Relaxed structures: TiCu5Au4

In TiCu5Au4, every Ti atom was replaced by Sc, Hf or Ta. Each began in the structure of TiCu5Au4, and the atoms and the lattice relaxed within its symmetry.

TiCu5Au4 (C2/m), relaxed in PBEsol (GPAW):
{"group": "C2/m", "cell": {"a": 8.345, "b": 3.888, "c": 8.794, "beta": 93.63}, "sites": [["Au", "4i", 0.0909, 0.5, 0.8069], ["Au", "4i", 0.1978, 0, 0.6004], ["Cu", "2d", 0, 0.5, 0.5], ["Cu", "4i", 0.1053, 0, 0.297], ["Cu", "4i", 0.2047, 0.5, 0.0966], ["Ti", "2a", 0, 0, 0]]}

ScCu5Au4 (C2/m), relaxed in PBEsol (GPAW):
{"group": "C2/m", "cell": {"a": 8.302, "b": 3.981, "c": 8.885, "beta": 94.97}, "sites": [["Au", "4i", 0.0999, 0.5, 0.8051], ["Au", "4i", 0.2002, 0, 0.5998], ["Cu", "2d", 0, 0.5, 0.5], ["Cu", "4i", 0.1003, 0, 0.3051], ["Cu", "4i", 0.2009, 0.5, 0.1049], ["Sc", "2a", 0, 0, 0]]}

HfCu5Au4 (C2/m), relaxed in PBEsol (GPAW):
{"group": "C2/m", "cell": {"a": 8.39, "b": 3.952, "c": 8.896, "beta": 94.27}, "sites": [["Au", "4i", 0.0966, 0.5, 0.8024], ["Au", "4i", 0.2, 0, 0.5989], ["Cu", "2d", 0, 0.5, 0.5], ["Cu", "4i", 0.1015, 0, 0.3038], ["Cu", "4i", 0.2024, 0.5, 0.1035], ["Hf", "2a", 0, 0, 0]]}

TaCu5Au4 (C2/m), relaxed in PBEsol (GPAW):
{"group": "C2/m", "cell": {"a": 8.333, "b": 3.942, "c": 8.803, "beta": 94.12}, "sites": [["Au", "4i", 0.0932, 0.5, 0.804], ["Au", "4i", 0.1984, 0, 0.599], ["Cu", "2d", 0, 0.5, 0.5], ["Cu", "4i", 0.1032, 0, 0.2982], ["Cu", "4i", 0.2036, 0.5, 0.0982], ["Ta", "2a", 0, 0, 0]]}
